Relaxed surfaces of LaSrGa3O7 (Cmm2)

Miller indices refer to the conventional cell with roughly a = 11.4 Å, b = 11.4 Å, c = 5.3 Å. A slab's termination, or an adsorbate's site, needn't be the most stable one. Unless it was free, the lattice is the bulk crystal's, which may come from another functional.

A (221) slab (24 Ga, 8 La, 56 O and 8 Sr atoms), relaxed in r2SCAN with the first 40 atoms held:
96
Lattice="8.0495 0 0 0.0161 13.3671 0 0 0 29.0301" pbc="T T F"
Ga 5.194 7.527 12.144
O 0.016 12.526 12.325
Sr 5.331 3.81 12.421
La 6.746 10.41 12.379
O 3.289 1.646 12.587
O 2.709 12.11 12.836
O 2.835 4.675 12.941
Ga 0.008 6.681 12.957
O 6.77 7.998 13.026
Ga 4.041 13.364 12.957
O 6.991 1.935 13.091
O 7.396 5.021 13.373
La 1.32 2.889 13.489
O 4.033 7.459 13.544
Sr 2.734 9.636 13.557
Ga 1.169 12.529 13.775
Ga 2.872 6.132 13.995
O 1.295 7.109 14.205
O 5.23 10.374 14.246
O 0.669 10.884 14.461
O 4.761 0.094 14.645
O 1.058 0.658 14.784
O 5.357 3.796 14.997
Ga 6.896 4.814 15.143
Ga 5.194 11.787 15.357
O 8.05 3.419 15.538
La 6.73 1.303 15.592
Sr 5.331 8.07 15.634
O 3.289 5.906 15.8
O 2.693 3.002 16.049
Ga 4.025 4.257 16.17
O 2.835 8.935 16.154
Ga 8.058 10.941 16.17
O 6.77 12.258 16.24
O 6.991 6.195 16.304
O 7.396 9.281 16.586
La 1.32 7.149 16.702
Sr 2.718 0.529 16.77
O 4.033 11.719 16.757
Ga 1.153 3.422 16.988
O 5.243 1.631 8.087
O 4.644 4.994 8.344
O 5.299 8.612 8.544
Ga 5.104 3.248 8.711
O 7.987 8.218 9.046
Ga 6.765 9.529 9.024
La 6.291 6.219 9.116
Sr 5.074 12.952 9.203
O 6.913 3.855 9.416
O 3.312 10.868 9.434
Ga 3.936 9.201 9.692
O 7.053 11.128 9.694
O 2.753 0.333 9.939
O 2.809 7.794 9.947
Ga 7.905 2.517 9.981
O 7.411 0.825 10.186
La 1.476 11.876 10.319
O 4.168 3.18 10.371
Sr 2.815 5.329 10.379
Ga 1.111 8.191 10.494
Ga 2.944 1.901 10.752
O 1.367 2.969 10.859
O 5.196 6.046 11.122
O 0.617 6.556 11.221
O 4.98 9.177 11.292
O 0.988 9.697 11.547
O 5.371 12.884 11.785
Ga 6.887 0.524 11.94
Ga 2.869 10.411 17.216
O 1.309 11.389 17.402
O 5.196 1.341 17.481
O 0.737 1.779 17.724
O 4.749 4.423 17.876
O 1.074 4.949 17.962
Ga 6.94 9.064 18.374
O 5.443 7.909 18.482
Ga 5.16 2.765 18.623
O 0.173 7.768 18.658
La 6.897 5.584 18.833
Sr 5.425 12.469 18.819
O 3.348 10.09 18.986
Ga 3.87 8.407 19.21
O 6.893 10.618 19.21
O 6.831 3.183 19.295
Ga 7.965 1.712 19.433
O 2.94 13.142 19.502
O 7.511 0.004 19.783
O 2.793 7.122 19.775
La 0.945 11.421 19.873
O 3.962 2.695 20.017
Ga 2.724 1.405 20.114
Sr 2.254 4.67 20.115
Ga 1.022 7.699 20.38
O 1.27 2.344 20.556
O 0.284 6.047 20.671
O 1.073 9.392 20.909

A (110) slab (24 Ga, 8 La, 56 O and 8 Sr atoms), relaxed in r2SCAN:
96
Lattice="8.0495 0 0 0 10.6716 0 0 0 31.7391" pbc="T T F"
O 6.218 4.414 8.262
Ga 7.006 5.999 8.464
O 2.823 5.203 8.838
O 6.85 9.54 8.927
O 5.447 6.826 9.05
Ga 4.603 5.121 9.072
O 0.482 6.616 9.065
O 0.615 1.417 9.205
O 5.053 1.609 9.185
Ga 5.511 10.603 9.213
Sr 2.726 2.615 9.429
Sr 2.806 7.958 9.43
La 6.909 2.769 10.301
Ga 1.38 5.516 10.432
O 4.436 9.603 10.389
Ga 0.958 0.228 10.53
O 4.773 4.191 10.657
O 1.033 3.781 10.785
La 6.8 8.162 10.757
O 1.103 9.095 10.793
O 2.741 6.473 11.338
O 2.475 1.074 11.373
O 7.79 0.995 11.738
O 0.077 6.32 11.682
Ga 3.83 10.616 11.855
Ga 4.05 5.29 11.966
O 5.425 6.345 12.554
O 5.165 0.853 12.708
O 7.019 3.632 12.869
Ga 7.02 5.437 12.888
Ga 6.816 0.138 13.041
O 7.004 9.003 12.995
O 3.213 9.434 13.124
La 1.241 2.59 13.173
O 3.266 4.164 13.178
La 1.348 7.902 13.238
O 7.552 6.326 14.446
O 7.469 1.029 14.527
Sr 5.315 2.576 14.546
Sr 5.403 7.823 14.638
O 2.746 1.503 14.71
O 2.856 6.839 14.74
Ga 2.879 10.382 14.699
Ga 2.844 5.042 14.768
O 1.288 4.12 15.197
O 1.325 9.478 15.218
O 4.061 9.583 15.824
O 4.005 4.247 15.915
Ga 8.045 5.255 15.861
Ga 0.021 10.59 15.878
O 6.741 4.142 16.521
O 6.777 9.455 16.543
O 5.209 1.504 16.999
Ga 5.186 5.046 17.04
O 5.32 6.839 17.029
Ga 5.222 10.377 16.971
Sr 2.662 2.487 17.101
O 0.596 6.365 17.212
Sr 2.751 7.912 17.193
O 0.514 0.99 17.293
La 6.717 2.566 18.501
O 4.853 4.098 18.615
La 6.825 7.926 18.566
O 4.8 9.5 18.561
O 1.062 3.668 18.744
Ga 1.25 5.474 18.698
Ga 1.046 0.101 18.851
O 1.047 8.968 18.87
O 2.901 6.189 19.031
O 2.64 1.009 19.185
Ga 4.016 10.626 19.773
Ga 4.236 5.28 19.885
O 0.275 6.331 20.001
O 7.989 0.984 20.057
O 5.324 1.137 20.401
O 5.59 6.41 20.366
O 6.963 3.759 20.946
La 1.265 2.826 20.982
O 7.032 9.117 20.954
O 3.293 9.527 21.082
Ga 7.108 5.564 21.209
Ga 6.686 0.181 21.307
O 3.63 4.267 21.35
La 1.157 8.105 21.438
Sr 5.26 2.622 22.309
Sr 5.339 7.951 22.31
Ga 2.554 5.267 22.526
O 7.451 6.752 22.534
O 3.012 6.944 22.554
O 7.583 1.28 22.674
O 2.618 1.491 22.689
Ga 3.463 10.457 22.667
O 1.216 4.204 22.812
O 5.243 10.539 22.901
Ga 1.059 0.663 23.275
O 1.848 9.75 23.477

A (221) slab (24 Ga, 8 La, 56 O and 8 Sr atoms), relaxed in r2SCAN with the first 40 atoms held:
96
Lattice="8.0495 0 0 0.0161 13.3671 0 0 0 29.0301" pbc="T T F"
Ga 5.194 7.527 12.144
O 0.016 12.526 12.325
Sr 5.331 3.81 12.421
La 6.746 10.41 12.379
O 3.289 1.646 12.587
O 2.709 12.11 12.836
O 2.835 4.675 12.941
Ga 0.008 6.681 12.957
O 6.77 7.998 13.026
Ga 4.041 13.364 12.957
O 6.991 1.935 13.091
O 7.396 5.021 13.373
La 1.32 2.889 13.489
O 4.033 7.459 13.544
Sr 2.734 9.636 13.557
Ga 1.169 12.529 13.775
Ga 2.872 6.132 13.995
O 1.295 7.109 14.205
O 5.23 10.374 14.246
O 0.669 10.884 14.461
O 4.761 0.094 14.645
O 1.058 0.658 14.784
O 5.357 3.796 14.997
Ga 6.896 4.814 15.143
Ga 5.194 11.787 15.357
O 8.05 3.419 15.538
La 6.73 1.303 15.592
Sr 5.331 8.07 15.634
O 3.289 5.906 15.8
O 2.693 3.002 16.049
Ga 4.025 4.257 16.17
O 2.835 8.935 16.154
Ga 8.058 10.941 16.17
O 6.77 12.258 16.24
O 6.991 6.195 16.304
O 7.396 9.281 16.586
La 1.32 7.149 16.702
Sr 2.718 0.529 16.77
O 4.033 11.719 16.757
Ga 1.153 3.422 16.988
O 5.01 1.071 7.994
O 5.425 8.52 8.536
O 0.156 8.284 9.025
Ga 6.854 9.459 9.022
Ga 5.365 2.322 9.124
O 0.765 4.604 9.116
O 6.384 3.835 9.249
Sr 4.915 12.523 9.255
La 7.023 6.07 9.371
O 3.245 10.639 9.398
Ga 4.036 9.034 9.662
O 7.074 11.057 9.742
Ga 8.037 3.075 9.792
O 2.688 0.178 10.013
O 2.91 7.648 10.022
O 7.001 1.476 10.168
O 4.053 3.022 10.259
La 1.481 11.724 10.35
Sr 2.712 5.188 10.427
Ga 1.26 8.209 10.521
Ga 2.822 1.78 10.783
O 1.261 2.759 11.092
O 5.396 6.049 11.094
O 0.59 6.603 11.215
O 4.995 9.181 11.291
O 1.051 9.652 11.613
Ga 6.907 0.618 11.843
O 5.398 12.902 11.768
Ga 2.909 10.326 17.307
O 1.343 11.366 17.418
O 5.201 1.377 17.454
O 0.728 1.776 17.715
O 4.655 4.39 17.906
O 1.207 4.989 17.938
O 5.385 8.105 18.106
Ga 6.879 9.175 18.356
Ga 5.265 2.76 18.622
La 6.676 5.746 18.74
Sr 5.392 12.62 18.803
O 0.118 7.903 18.868
O 3.056 9.476 18.996
O 6.828 10.774 19.127
O 6.896 3.361 19.209
Ga 8.034 1.924 19.439
Ga 4.127 7.826 19.413
O 2.918 13.233 19.449
O 7.372 0.292 19.847
La 0.791 11.819 19.803
Sr 2.929 4.787 19.851
O 2.492 7.133 19.962
Ga 1.488 8.645 19.956
Ga 2.812 1.493 20.114
O 4.212 2.593 20.115
O 5.041 6.377 20.116
O 1.416 2.542 20.46
O 1.012 9.963 21.009

A (311) slab (24 Ga, 8 La, 56 O and 8 Sr atoms), relaxed in r2SCAN with the first 38 atoms held:
96
Lattice="9.6574 0 0 3.7747 12.003 0 0 0 27.5636" pbc="T T F"
La 9.307 3.047 11.636
O 9.965 5.361 11.688
Ga 10.938 9.017 11.82
Ga 4.834 11.591 11.842
Ga 3.357 1.647 12.146
Sr 2.942 5.692 12.13
Sr 7.487 9.672 12.221
Ga 5.846 3.491 12.255
O 7.187 6.708 12.291
O 4.915 9.797 12.294
La 7.107 0.199 12.612
O 9.642 0.727 12.743
Ga 9.002 6.511 12.679
O 9.534 8.251 12.691
O 7.291 2.648 13.05
O 11.75 9.942 13.224
O 4.93 4.58 13.368
Ga 3.77 9.298 13.637
O 3.813 7.47 13.778
O 9.013 11.244 13.785
O 3.366 1.761 13.986
O 9.549 3.294 14.523
O 2.113 5.27 14.533
O 8.848 6.185 14.511
La 6.359 6.346 14.619
O 7.017 8.66 14.671
Ga 4.215 0.313 14.803
Ga 7.769 2.887 14.824
Ga 10.066 4.946 15.128
Sr 9.652 8.991 15.113
Sr 0.764 0.968 15.203
Ga 2.898 6.791 15.238
O 7.85 1.094 15.277
O 4.239 10.007 15.273
La 4.159 3.498 15.595
O 6.694 4.026 15.725
Ga 6.054 9.81 15.662
O 6.586 11.551 15.673
O 5.385 4.522 8.301
O 3.368 7.229 8.288
O 11.913 11.229 8.491
O 9.695 8.935 8.599
O 8.911 11.829 8.679
Ga 4.134 5.621 8.804
O 3.393 1.986 8.962
La 6.753 11.856 8.969
Sr 5.823 2.386 9.147
Ga 8.066 8.417 9.105
Ga 10.264 10.697 9.075
Sr 10.681 6.651 9.174
O 10.104 2.182 9.424
Ga 9.011 0.538 9.463
O 2.511 4.823 9.501
O 8.039 6.678 9.48
O 6.701 9.418 9.629
Ga 2.138 3.042 9.666
La 4.183 8.714 9.74
O 4.457 11.351 10.026
O 4.952 6.51 10.42
O 7.789 1.287 10.582
Ga 6.704 5.961 10.592
O 6.909 4.166 10.893
O 11.977 7.883 10.914
O 10.183 10.47 10.958
O 5.07 1.954 11.606
O 2.164 2.928 11.571
O 6.652 11.965 11.585
O 4.401 6.011 16.149
O 4.999 1.255 16.227
O 11.622 7.913 16.285
Ga 6.675 0.609 16.632
O 2.252 2.614 16.817
O 10.433 10.795 16.905
O 9.926 5.025 16.997
O 5.786 9.297 17.419
O 9.012 8.208 17.455
La 3.347 9.641 17.573
Ga 1.203 3.653 17.867
O 4.134 11.979 17.911
Ga 4.874 6.305 17.98
O 7.23 1.537 18.131
Sr 7.45 4.236 18.051
Ga 7.282 8.473 18.115
Sr 3.014 0.244 18.184
O 6.674 6.715 18.2
Ga 9.661 9.829 18.311
Ga 8.968 1.285 18.437
O 5.021 4.478 18.428
La 11.007 6.912 18.39
O 3.618 7.445 18.567
O 9.5 2.932 18.864
O 7.962 10.085 18.936
O 2.24 4.698 19.012
O 11.167 9.163 19.07
Ga 3.678 3.572 19.232
O 3.58 1.928 19.69

A (111) slab (18 Ga, 6 La, 42 O and 6 Sr atoms), relaxed in r2SCAN with the first 31 atoms held:
72
Lattice="8.0495 0 0 0.0161 9.6574 0 0 0 29.3378" pbc="T T F"
Ga 2.872 2.49 12.099
O 4.033 3.891 12.116
O 5.373 9.611 12.267
O 1.295 3.342 12.623
Ga 6.896 0.865 12.744
O 0.016 9.075 12.652
Sr 2.734 5.94 12.853
O 2.709 8.513 12.995
Ga 4.041 9.655 13.527
O 3.289 1.676 13.727
O 5.23 6.407 13.748
Ga 1.169 8.596 14.02
O 0.669 6.816 14.12
O 6.991 1.781 14.298
Sr 5.331 3.772 14.29
La 1.32 2.548 14.991
O 2.835 4.415 15.068
O 4.777 9.186 15.151
Ga 5.194 7.37 15.266
O 1.058 0.013 15.469
O 7.396 4.598 15.59
Ga 8.058 6.301 15.751
O 6.77 7.52 16.255
La 6.73 0.353 16.446
Ga 2.872 5.438 16.546
O 4.033 6.839 16.563
O 5.357 2.901 16.715
O 8.05 2.366 17.099
O 1.295 6.29 17.07
Ga 6.896 3.813 17.191
Sr 2.734 8.889 17.3
O 5.216 7.47 7.751
O 0.161 6.396 8.152
Ga 6.76 7.283 8.588
Sr 2.84 3.144 8.689
O 2.887 5.514 8.859
Ga 4.029 6.918 9.037
O 5.025 3.013 9.469
Ga 1.159 5.703 9.492
O 3.305 8.46 9.672
O 0.832 3.896 9.75
Sr 5.192 0.561 9.918
O 7.089 8.486 9.932
O 5.271 6.128 10.292
O 2.713 1.464 10.625
La 1.38 9.122 10.578
Ga 5.249 4.277 10.711
O 7.397 1.62 11.146
O 1.043 6.645 11.096
Ga 0.021 3.321 11.266
O 6.737 4.448 11.863
La 6.832 6.955 11.946
O 2.719 1.806 17.525
Ga 4.039 2.974 17.99
O 3.269 4.641 18.203
O 5.196 9.321 18.236
Ga 1.176 1.891 18.505
O 0.841 0.093 18.728
Sr 5.393 6.84 18.668
O 6.831 4.68 18.799
La 1.176 5.733 19.315
O 4.878 2.421 19.571
O 2.928 7.304 19.641
Ga 5.123 0.557 19.805
O 0.88 3.134 19.836
O 7.566 7.302 19.806
Ga 8.045 9.018 20.225
O 6.851 0.789 20.523
La 6.835 3.076 20.568
Ga 2.744 8.623 20.866
O 4.187 9.573 21.189
O 1.183 8.919 21.62
